Relaxed surfaces of HfTeAg2O6 (P-31c)

Miller indices refer to the conventional cell with roughly a = 5.4 Å, c = 10.9 Å. A slab's termination, or an adsorbate's site, needn't be the most stable one. Unless it was free, the lattice is the bulk crystal's, which may come from another functional.

A (0001) slab (12 Ag, 6 Hf, 36 O and 6 Te atoms), relaxed in r2SCAN with the first 24 atoms held:
60
Lattice="0 9.4387 0 -8.1742 4.7194 0 0 0 24.9277" pbc="T T F"
O -2.118 3.043 9.565
O -4.48 5.032 9.565
O -7.026 6.083 9.565
O -1.577 6.083 9.565
O -4.843 7.763 9.565
O -7.204 9.751 9.565
O -1.755 9.751 9.565
O -4.301 10.802 9.565
O -7.567 12.482 9.565
Ag -5.449 3.146 10.672
Ag 0 3.146 10.672
Ag -2.725 7.866 10.672
Ag -2.725 1.573 11.747
Ag -5.449 6.292 11.747
Ag 0 6.292 11.747
O -0.607 1.676 12.854
O -3.873 3.356 12.854
O -6.419 4.407 12.854
O -0.97 4.407 12.854
O -3.331 6.395 12.854
O -6.598 8.075 12.854
O -1.148 8.075 12.854
O -3.695 9.126 12.854
O -6.056 11.115 12.854
Ag -5.443 3.157 6.702
Ag -8.171 7.875 6.695
Ag -2.721 7.871 6.696
O -1.148 1.33 7.349
O -3.296 3.057 7.348
O -6.453 5.057 7.346
O -1.002 5.057 7.347
O -3.874 6.048 7.349
O -6.024 7.777 7.349
O -0.574 7.777 7.349
O -3.726 9.774 7.347
O -6.598 10.77 7.349
Te -2.725 1.573 8.434
Te -5.449 6.293 8.434
Te -8.173 11.013 8.434
Hf -0.002 0.003 8.487
Hf -2.725 4.721 8.491
Hf -5.451 9.441 8.487
Hf -8.173 4.718 13.929
Hf -2.723 4.717 13.928
Hf -5.448 9.438 13.93
Te -5.45 3.146 13.985
Te 0.001 3.146 13.985
Te -2.726 7.865 13.985
O -1.576 3.39 15.069
O -4.447 4.383 15.071
O -7.599 6.382 15.069
O -2.151 6.381 15.069
O -4.301 8.109 15.069
O -7.172 9.103 15.071
O -1.722 9.103 15.072
O -4.874 11.1 15.068
O -7.026 12.828 15.07
Ag -5.452 6.284 15.724
Ag -0.006 6.286 15.724
Ag -2.728 11.005 15.726

A (0001) slab with H2O added as an adsorbate (12 Ag, 2 H, 6 Hf, 37 O and 6 Te atoms), relaxed in r2SCAN with the first 18 atoms held:
63
Lattice="0 9.4387 0 -8.1742 4.7194 0 0 0 24.9277" pbc="T T F"
Ag -5.443 3.157 6.705
Ag -8.171 7.875 6.698
Ag -2.721 7.871 6.699
O -6.453 5.057 7.349
O -1.002 5.057 7.35
O -3.726 9.774 7.35
O -1.148 1.33 7.352
O -3.296 3.057 7.351
O -3.874 6.048 7.352
O -6.024 7.777 7.352
O -0.574 7.777 7.352
O -6.598 10.77 7.352
Te -2.725 1.573 8.437
Te -5.449 6.293 8.437
Te -8.173 11.013 8.437
Hf -0.002 0.003 8.49
Hf -2.725 4.721 8.494
Hf -5.451 9.441 8.49
O -2.09 3.032 9.548
O -4.515 4.996 9.537
O -4.816 7.753 9.548
O -7.239 9.714 9.536
O -1.789 9.716 9.537
O -7.539 12.472 9.547
O -7.033 6.117 9.569
O -1.58 6.113 9.574
O -4.307 10.834 9.57
Ag -5.563 3.212 10.734
Ag -0.111 3.217 10.736
Ag -2.839 7.933 10.728
Ag -6.16 5.883 11.756
Ag -0.702 5.885 11.771
Ag -3.431 10.605 11.759
O -4.692 2.959 12.919
O -1.748 4.078 12.945
O -4.182 6.053 12.929
O -7.409 7.682 12.935
O -1.967 7.708 12.917
O -6.892 10.756 12.939
O -7.192 13.526 12.947
O -1.462 1.331 12.956
O -4.454 8.814 12.982
Hf -3.53 4.364 13.983
Hf -6.25 9.081 14.001
Hf -0.79 9.076 13.985
Te -0.825 2.79 14.062
Te -3.536 7.488 14.059
Te -6.277 12.216 14.059
O -0.244 1.299 15.141
O -2.398 3.038 15.146
O -5.245 4.003 15.137
O -2.938 6.006 15.11
O -7.979 8.75 15.137
O -5.688 10.731 15.143
O -7.862 12.434 15.112
O -5.106 7.745 15.156
O -2.494 8.694 15.187
Ag -3.531 10.632 15.743
Ag -6.265 5.905 15.75
Ag -0.716 5.779 16.153
H -2.068 7.879 16.795
O -1.801 7.316 17.552
H -2.619 6.871 17.799

A (0001) slab with H2O added as an adsorbate (12 Ag, 2 H, 6 Hf, 37 O and 6 Te atoms), relaxed in r2SCAN with the first 18 atoms held:
63
Lattice="0 9.4387 0 -8.1742 4.7194 0 0 0 24.9277" pbc="T T F"
Ag -5.443 3.157 6.705
Ag -8.171 7.875 6.698
Ag -2.721 7.871 6.699
O -6.453 5.057 7.349
O -1.002 5.057 7.35
O -3.726 9.774 7.35
O -1.148 1.33 7.352
O -3.296 3.057 7.351
O -3.874 6.048 7.352
O -6.024 7.777 7.352
O -0.574 7.777 7.352
O -6.598 10.77 7.352
Te -2.725 1.573 8.437
Te -5.449 6.293 8.437
Te -8.173 11.013 8.437
Hf -0.002 0.003 8.49
Hf -2.725 4.721 8.494
Hf -5.451 9.441 8.49
O -2.089 3.033 9.547
O -4.515 4.996 9.537
O -4.817 7.753 9.547
O -7.239 9.715 9.537
O -1.789 9.715 9.537
O -7.539 12.472 9.547
O -7.031 6.115 9.571
O -1.581 6.116 9.57
O -4.306 10.834 9.571
Ag -5.563 3.217 10.735
Ag -0.108 3.211 10.737
Ag -2.843 7.936 10.727
Ag -6.152 5.891 11.76
Ag -0.708 5.876 11.759
Ag -3.451 10.596 11.778
O -1.44 1.334 12.931
O -4.698 2.973 12.922
O -1.752 4.095 12.949
O -7.419 7.68 12.94
O -1.974 7.681 12.904
O -4.195 6.057 12.962
O -4.493 8.803 12.957
O -6.922 10.771 12.973
O -7.196 13.531 12.96
Hf -3.535 4.364 14.002
Hf -6.262 9.082 14.009
Hf -0.828 9.079 13.961
Te -0.843 2.79 14.06
Te -3.552 7.517 14.067
Te -6.274 12.232 14.068
O -2.42 3.01 15.12
O -2.966 6.022 15.141
O -2.534 8.754 15.114
O -5.675 10.741 15.141
O -7.855 12.488 15.147
O -0.284 1.291 15.171
O -5.249 4.01 15.152
O -5.125 7.759 15.16
O -7.981 8.715 15.157
Ag -6.272 5.92 15.747
Ag -0.811 5.916 15.753
Ag -3.721 10.68 16.16
H -1.21 1.245 16.798
O -1.841 10.47 17.515
H -1.754 9.517 17.621

A (0001) slab with NH3 added as an adsorbate (12 Ag, 3 H, 6 Hf, 1 N, 36 O and 6 Te atoms), relaxed in r2SCAN with the first 18 atoms held:
64
Lattice="0 9.4387 0 -8.1742 4.7194 0 0 0 24.9277" pbc="T T F"
Ag -5.443 3.157 6.705
Ag -8.171 7.875 6.698
Ag -2.721 7.871 6.699
O -6.453 5.057 7.349
O -1.002 5.057 7.35
O -3.726 9.774 7.35
O -1.148 1.33 7.352
O -3.296 3.057 7.351
O -3.874 6.048 7.352
O -6.024 7.777 7.352
O -0.574 7.777 7.352
O -6.598 10.77 7.352
Te -2.725 1.573 8.437
Te -5.449 6.293 8.437
Te -8.173 11.013 8.437
Hf -0.002 0.003 8.49
Hf -2.725 4.721 8.494
Hf -5.451 9.441 8.49
O -2.09 3.033 9.548
O -4.514 4.996 9.537
O -4.813 7.753 9.547
O -7.24 9.715 9.537
O -1.791 9.714 9.536
O -7.539 12.473 9.546
O -7.03 6.114 9.573
O -1.581 6.116 9.572
O -4.307 10.835 9.57
Ag -5.567 3.219 10.732
Ag -0.116 3.207 10.736
Ag -2.835 7.929 10.738
Ag -3.423 10.582 11.75
Ag -6.157 5.866 11.774
Ag -0.707 5.857 11.757
O -1.459 1.314 12.939
O -4.683 2.937 12.901
O -4.162 6.03 12.939
O -7.404 7.68 12.914
O -1.956 7.666 12.924
O -7.206 13.484 12.942
O -1.728 4.065 12.971
O -4.462 8.792 12.984
O -6.919 10.755 12.975
Hf -3.531 4.338 13.991
Hf -6.256 9.066 13.998
Hf -0.791 9.081 13.99
Te -0.803 2.756 14.068
Te -3.534 7.477 14.06
Te -6.257 12.221 14.061
O -0.193 1.275 15.108
O -5.247 4.013 15.109
O -2.966 5.991 15.147
O -5.128 7.706 15.139
O -2.382 3.016 15.153
O -7.95 8.695 15.159
O -2.505 8.695 15.152
O -5.697 10.725 15.154
O -7.825 12.481 15.181
Ag -0.8 5.891 15.692
Ag -3.534 10.614 15.699
Ag -6.047 6.148 16.318
H -7.301 13.425 16.93
N -7.017 4.673 17.632
H -7.855 5.03 18.072
H -6.455 4.201 18.329

A (0001) slab with NH3 added as an adsorbate (12 Ag, 3 H, 6 Hf, 1 N, 36 O and 6 Te atoms), relaxed in r2SCAN with the first 18 atoms held:
64
Lattice="0 9.4387 0 -8.1742 4.7194 0 0 0 24.9277" pbc="T T F"
Ag -5.443 3.157 6.705
Ag -8.171 7.875 6.698
Ag -2.721 7.871 6.699
O -6.453 5.057 7.349
O -1.002 5.057 7.35
O -3.726 9.774 7.35
O -1.148 1.33 7.352
O -3.296 3.057 7.351
O -3.874 6.048 7.352
O -6.024 7.777 7.352
O -0.574 7.777 7.352
O -6.598 10.77 7.352
Te -2.725 1.573 8.437
Te -5.449 6.293 8.437
Te -8.173 11.013 8.437
Hf -0.002 0.003 8.49
Hf -2.725 4.721 8.494
Hf -5.451 9.441 8.49
O -2.09 3.033 9.547
O -4.514 4.997 9.537
O -4.816 7.753 9.546
O -7.239 9.715 9.537
O -1.79 9.715 9.536
O -7.539 12.473 9.546
O -7.032 6.116 9.571
O -1.583 6.119 9.568
O -4.308 10.835 9.571
Ag -5.565 3.219 10.725
Ag -0.111 3.212 10.73
Ag -2.846 7.944 10.726
Ag -0.784 5.843 11.773
Ag -6.223 5.852 11.776
Ag -3.514 10.568 11.793
O -1.513 1.298 12.943
O -4.766 2.944 12.932
O -7.493 7.647 12.948
O -2.041 7.647 12.917
O -1.824 4.064 12.958
O -4.268 6.024 12.978
O -4.569 8.767 12.958
O -6.994 10.74 12.984
O -7.271 13.501 12.974
Hf -3.603 4.332 14.017
Hf -6.333 9.046 14.008
Hf -0.903 9.051 13.996
Te -0.919 2.755 14.069
Te -3.623 7.489 14.073
Te -6.345 12.202 14.07
O -2.488 2.981 15.133
O -2.616 8.73 15.117
O -5.741 10.706 15.142
O -0.35 1.262 15.178
O -5.316 3.969 15.167
O -3.045 5.996 15.16
O -5.195 7.735 15.17
O -8.047 8.678 15.166
O -7.917 12.453 15.163
Ag -6.341 5.888 15.701
Ag -0.885 5.88 15.707
Ag -3.928 10.67 16.309
H -1.428 1.252 16.938
N -2.175 10.562 17.623
H -2.049 9.657 18.057
H -2.086 1.838 18.332

A (0001) slab (12 Ag, 6 Hf, 36 O and 6 Te atoms), relaxed in r2SCAN with the first 18 atoms held:
60
Lattice="0 9.4387 0 -8.1742 4.7194 0 0 0 24.9277" pbc="T T F"
Ag -5.443 3.157 6.705
Ag -8.171 7.875 6.698
Ag -2.721 7.871 6.699
O -6.453 5.057 7.349
O -1.002 5.057 7.35
O -3.726 9.774 7.35
O -1.148 1.33 7.352
O -3.296 3.057 7.351
O -3.874 6.048 7.352
O -6.024 7.777 7.352
O -0.574 7.777 7.352
O -6.598 10.77 7.352
Te -2.725 1.573 8.437
Te -5.449 6.293 8.437
Te -8.173 11.013 8.437
Hf -0.002 0.003 8.49
Hf -2.725 4.721 8.494
Hf -5.451 9.441 8.49
O -2.091 3.033 9.548
O -4.515 4.996 9.537
O -4.815 7.753 9.547
O -7.239 9.715 9.536
O -1.79 9.715 9.536
O -7.539 12.472 9.547
O -7.032 6.116 9.57
O -1.582 6.116 9.571
O -4.308 10.835 9.569
Ag -5.565 3.218 10.736
Ag -0.115 3.218 10.736
Ag -2.84 7.937 10.735
Ag -6.172 5.887 11.764
Ag -0.721 5.887 11.765
Ag -3.447 10.606 11.764
O -4.703 2.974 12.926
O -7.428 7.694 12.927
O -1.979 7.694 12.925
O -1.475 1.341 12.955
O -1.761 4.096 12.964
O -4.2 6.061 12.955
O -4.486 8.816 12.965
O -6.923 10.779 12.955
O -7.21 13.534 12.963
Hf -3.546 4.373 13.998
Hf -6.271 9.092 14
Hf -0.821 9.092 13.998
Te -0.837 2.795 14.068
Te -3.561 7.515 14.067
Te -6.286 12.234 14.067
O -0.254 1.305 15.143
O -5.258 4.015 15.148
O -2.979 6.025 15.142
O -7.983 8.734 15.149
O -2.533 8.734 15.148
O -5.703 10.744 15.143
O -2.412 3.042 15.151
O -5.136 7.761 15.151
O -7.861 12.481 15.151
Ag -6.276 5.921 15.789
Ag -0.826 5.922 15.788
Ag -3.55 10.64 15.789
